Relaxed structures from a DFT study of CH3N adsorbed on Ru(10-15)

They can include metastable forms and reference structures, such as a clean host or a free molecule. Learned potentials proposed many of the starting structures, and made any amorphous part.

A slab (CH3NRu80), relaxed in rev-vdW-DF2 with the first 40 atoms held:
85
Lattice="12.5651 0 0 -1.1695 10.7792 0 0 0 22.5" pbc="T T F"
Ru 6.883 0.747 6
Ru 6.591 3.442 6
Ru 6.299 6.136 6
Ru 6.006 8.831 6
Ru 0.308 0.034 6.134
Ru 0.016 2.728 6.134
Ru -0.276 5.423 6.134
Ru -0.569 8.118 6.134
Ru 4.544 1.856 6.804
Ru 4.252 4.551 6.804
Ru 3.96 7.246 6.804
Ru 3.667 9.941 6.804
Ru 10.535 1.143 6.937
Ru 10.242 3.838 6.937
Ru 9.95 6.533 6.937
Ru 9.657 9.227 6.937
Ru 2.498 0.271 7.607
Ru 2.205 2.966 7.607
Ru 1.913 5.661 7.607
Ru 1.621 8.355 7.607
Ru 8.196 2.252 7.741
Ru 7.903 4.947 7.741
Ru 7.611 7.642 7.741
Ru 7.318 10.337 7.741
Ru 0.159 1.381 8.411
Ru -0.134 4.075 8.411
Ru -0.426 6.77 8.411
Ru -0.718 9.465 8.411
Ru 6.149 0.667 8.544
Ru 5.857 3.362 8.544
Ru 5.564 6.057 8.544
Ru 5.272 8.752 8.544
Ru 10.385 2.49 9.214
Ru 10.092 5.185 9.214
Ru 9.8 7.88 9.214
Ru 9.508 10.574 9.214
Ru 3.81 1.777 9.348
Ru 3.518 4.471 9.348
Ru 3.225 7.166 9.348
Ru 2.933 9.861 9.348
Ru 8.35 0.903 10.013
Ru 8.056 3.6 10.007
Ru 7.766 6.3 10.011
Ru 7.463 8.99 9.991
Ru 1.77 0.184 10.125
Ru 1.476 2.894 10.109
Ru 1.185 5.572 10.109
Ru 0.891 8.283 10.125
Ru 6.001 2.018 10.796
Ru 5.717 4.711 10.791
Ru 5.418 7.403 10.795
Ru 5.122 10.099 10.796
Ru 11.967 1.303 10.924
Ru 11.669 3.992 10.941
Ru 11.383 6.684 10.924
Ru 11.088 9.383 10.927
Ru 3.918 0.42 11.649
Ru 3.63 3.121 11.647
Ru 3.338 5.814 11.648
Ru 3.039 8.514 11.649
Ru 9.63 2.407 11.737
Ru 9.338 5.105 11.738
Ru 9.045 7.797 11.749
Ru 8.751 10.494 11.752
Ru 1.601 1.586 12.308
Ru 1.267 4.225 12.329
Ru 1.026 6.877 12.308
Ru 0.748 9.623 12.393
Ru 7.546 0.821 12.47
Ru 7.258 3.514 12.47
Ru 6.964 6.21 12.47
Ru 6.673 8.904 12.47
Ru 12.137 0.002 13.132
Ru 11.89 2.618 13.081
Ru 11.591 5.384 13.08
Ru 11.269 7.99 13.132
Ru 5.322 1.94 13.231
Ru 5.026 4.635 13.224
Ru 4.737 7.333 13.229
Ru 4.436 10.024 13.23
N -0.357 9.503 14.078
C 0.133 9.553 15.452
H 0.833 8.722 15.635
H 0.658 10.505 15.633
H -0.709 9.471 16.158

A slab (CH3NRu80), relaxed in rev-vdW-DF2 with the first 40 atoms held:
85
Lattice="12.5651 0 0 -1.1695 10.7792 0 0 0 22.5" pbc="T T F"
Ru 6.883 0.747 6
Ru 6.591 3.442 6
Ru 6.299 6.136 6
Ru 6.006 8.831 6
Ru 0.308 0.034 6.134
Ru 0.016 2.728 6.134
Ru -0.276 5.423 6.134
Ru -0.569 8.118 6.134
Ru 4.544 1.856 6.804
Ru 4.252 4.551 6.804
Ru 3.96 7.246 6.804
Ru 3.667 9.941 6.804
Ru 10.535 1.143 6.937
Ru 10.242 3.838 6.937
Ru 9.95 6.533 6.937
Ru 9.657 9.227 6.937
Ru 2.498 0.271 7.607
Ru 2.205 2.966 7.607
Ru 1.913 5.661 7.607
Ru 1.621 8.355 7.607
Ru 8.196 2.252 7.741
Ru 7.903 4.947 7.741
Ru 7.611 7.642 7.741
Ru 7.318 10.337 7.741
Ru 0.159 1.381 8.411
Ru -0.134 4.075 8.411
Ru -0.426 6.77 8.411
Ru -0.718 9.465 8.411
Ru 6.149 0.667 8.544
Ru 5.857 3.362 8.544
Ru 5.564 6.057 8.544
Ru 5.272 8.752 8.544
Ru 10.385 2.49 9.214
Ru 10.092 5.185 9.214
Ru 9.8 7.88 9.214
Ru 9.508 10.574 9.214
Ru 3.81 1.777 9.348
Ru 3.518 4.471 9.348
Ru 3.225 7.166 9.348
Ru 2.933 9.861 9.348
Ru 8.35 0.907 10.015
Ru 8.057 3.604 10.007
Ru 7.762 6.295 10.011
Ru 7.473 8.988 10.007
Ru 1.762 0.192 10.112
Ru 1.47 2.887 10.109
Ru 1.184 5.58 10.111
Ru 0.887 8.274 10.108
Ru 5.992 2.021 10.812
Ru 5.714 4.704 10.792
Ru 5.42 7.412 10.792
Ru 5.114 10.093 10.814
Ru 11.969 1.299 10.932
Ru 11.679 3.997 10.931
Ru 11.383 6.689 10.935
Ru 11.096 9.38 10.932
Ru 3.918 0.426 11.593
Ru 9.623 2.409 11.746
Ru 3.626 3.116 11.658
Ru 9.34 5.104 11.738
Ru 3.348 5.817 11.653
Ru 9.049 7.797 11.737
Ru 3.041 8.512 11.657
Ru 8.746 10.492 11.745
Ru 1.57 1.534 12.317
Ru 1.285 4.23 12.323
Ru 0.996 6.921 12.322
Ru 0.697 9.618 12.316
Ru 7.614 0.827 12.451
Ru 7.274 3.521 12.475
Ru 6.965 6.21 12.469
Ru 6.691 8.901 12.475
Ru 11.882 2.654 13.077
Ru 11.601 5.35 13.079
Ru 11.306 8.043 13.08
Ru 11.004 10.736 13.078
Ru 5.038 4.613 13.225
Ru 4.742 7.354 13.225
Ru 5.298 2.022 13.297
Ru 4.439 9.943 13.298
N 5.225 0.567 14.536
H 3.536 0.527 15.794
C 4.637 0.493 15.863
H 3.759 10.335 16.362
H 4.978 1.34 16.479

A slab (CH3NRu80), relaxed in rev-vdW-DF2 with the first 40 atoms held:
85
Lattice="12.5651 0 0 -1.1695 10.7792 0 0 0 22.5" pbc="T T F"
Ru 6.883 0.747 6
Ru 6.591 3.442 6
Ru 6.299 6.136 6
Ru 6.006 8.831 6
Ru 0.308 0.034 6.134
Ru 0.016 2.728 6.134
Ru -0.276 5.423 6.134
Ru -0.569 8.118 6.134
Ru 4.544 1.856 6.804
Ru 4.252 4.551 6.804
Ru 3.96 7.246 6.804
Ru 3.667 9.941 6.804
Ru 10.535 1.143 6.937
Ru 10.242 3.838 6.937
Ru 9.95 6.533 6.937
Ru 9.657 9.227 6.937
Ru 2.498 0.271 7.607
Ru 2.205 2.966 7.607
Ru 1.913 5.661 7.607
Ru 1.621 8.355 7.607
Ru 8.196 2.252 7.741
Ru 7.903 4.947 7.741
Ru 7.611 7.642 7.741
Ru 7.318 10.337 7.741
Ru 0.159 1.381 8.411
Ru -0.134 4.075 8.411
Ru -0.426 6.77 8.411
Ru -0.718 9.465 8.411
Ru 6.149 0.667 8.544
Ru 5.857 3.362 8.544
Ru 5.564 6.057 8.544
Ru 5.272 8.752 8.544
Ru 10.385 2.49 9.214
Ru 10.092 5.185 9.214
Ru 9.8 7.88 9.214
Ru 9.508 10.574 9.214
Ru 3.81 1.777 9.348
Ru 3.518 4.471 9.348
Ru 3.225 7.166 9.348
Ru 2.933 9.861 9.348
Ru 8.35 0.91 10.004
Ru 8.057 3.601 9.998
Ru 7.766 6.291 10.004
Ru 7.469 8.991 10.005
Ru 1.759 0.192 10.111
Ru 1.474 2.886 10.115
Ru 1.175 5.579 10.112
Ru 0.893 8.276 10.115
Ru 6.003 2.015 10.789
Ru 5.71 4.71 10.789
Ru 5.412 7.402 10.792
Ru 5.118 10.102 10.792
Ru 11.966 1.299 10.936
Ru 11.672 3.993 10.934
Ru 11.378 6.689 10.936
Ru 11.092 9.381 10.933
Ru 3.902 0.411 11.633
Ru 3.632 3.121 11.635
Ru 3.315 5.824 11.632
Ru 9.622 2.406 11.742
Ru 9.33 5.104 11.743
Ru 9.037 7.795 11.741
Ru 3.059 8.512 11.653
Ru 8.746 10.494 11.742
Ru 1.577 1.535 12.319
Ru 1.285 4.227 12.319
Ru 0.987 6.926 12.324
Ru 0.698 9.614 12.325
Ru 7.58 0.786 12.455
Ru 7.258 3.514 12.543
Ru 6.987 6.252 12.455
Ru 6.664 8.903 12.47
Ru 11.882 2.652 13.082
Ru 11.594 5.346 13.079
Ru 11.299 8.044 13.082
Ru 11.009 10.738 13.079
Ru 4.741 7.316 13.221
Ru 4.447 10.041 13.222
Ru 5.342 1.953 13.255
Ru 5.052 4.63 13.254
N 6.264 3.408 14.327
C 6.731 3.457 15.702
H 7.435 2.633 15.894
H 7.243 4.413 15.895
H 5.881 3.365 16.399

A slab (CH3NRu80), relaxed in rev-vdW-DF2 with the first 40 atoms held:
85
Lattice="12.5651 0 0 -1.1695 10.7792 0 0 0 22.5" pbc="T T F"
Ru 6.883 0.747 6
Ru 6.591 3.442 6
Ru 6.299 6.136 6
Ru 6.006 8.831 6
Ru 0.308 0.034 6.134
Ru 0.016 2.728 6.134
Ru -0.276 5.423 6.134
Ru -0.569 8.118 6.134
Ru 4.544 1.856 6.804
Ru 4.252 4.551 6.804
Ru 3.96 7.246 6.804
Ru 3.667 9.941 6.804
Ru 10.535 1.143 6.937
Ru 10.242 3.838 6.937
Ru 9.95 6.533 6.937
Ru 9.657 9.227 6.937
Ru 2.498 0.271 7.607
Ru 2.205 2.966 7.607
Ru 1.913 5.661 7.607
Ru 1.621 8.355 7.607
Ru 8.196 2.252 7.741
Ru 7.903 4.947 7.741
Ru 7.611 7.642 7.741
Ru 7.318 10.337 7.741
Ru 0.159 1.381 8.411
Ru -0.134 4.075 8.411
Ru -0.426 6.77 8.411
Ru -0.718 9.465 8.411
Ru 6.149 0.667 8.544
Ru 5.857 3.362 8.544
Ru 5.564 6.057 8.544
Ru 5.272 8.752 8.544
Ru 10.385 2.49 9.214
Ru 10.092 5.185 9.214
Ru 9.8 7.88 9.214
Ru 9.508 10.574 9.214
Ru 3.81 1.777 9.348
Ru 3.518 4.471 9.348
Ru 3.225 7.166 9.348
Ru 2.933 9.861 9.348
Ru 8.349 0.906 10.01
Ru 8.054 3.599 10.008
Ru 7.767 6.296 10.016
Ru 7.468 8.992 10.008
Ru 1.77 0.186 10.122
Ru 1.476 2.892 10.122
Ru 1.18 5.573 10.116
Ru 0.886 8.283 10.116
Ru 5.999 2.016 10.798
Ru 5.713 4.71 10.796
Ru 5.416 7.404 10.799
Ru 5.129 10.1 10.793
Ru 11.963 1.298 10.931
Ru 11.667 3.98 10.922
Ru 11.392 6.69 10.942
Ru 11.079 9.394 10.921
Ru 3.927 0.428 11.642
Ru 3.636 3.12 11.644
Ru 3.34 5.811 11.647
Ru 3.046 8.513 11.65
Ru 9.632 2.413 11.74
Ru 9.348 5.092 11.721
Ru 9.053 7.81 11.721
Ru 8.756 10.488 11.741
Ru 1.567 1.531 12.323
Ru 1.257 4.227 12.337
Ru 1.047 6.93 12.293
Ru 0.673 9.613 12.338
Ru 7.546 0.82 12.474
Ru 7.259 3.514 12.471
Ru 6.962 6.211 12.476
Ru 6.673 8.906 12.47
Ru 11.88 2.645 13.084
Ru 11.001 10.745 13.084
Ru 5.32 1.941 13.231
Ru 5.031 4.634 13.229
Ru 11.598 5.406 13.166
Ru 4.738 7.332 13.23
Ru 11.32 7.987 13.167
Ru 4.442 10.026 13.228
N 11.275 6.677 14.575
C 11.023 6.65 15.994
H 9.942 6.51 16.171
H 11.562 5.817 16.474
H 11.33 7.597 16.466
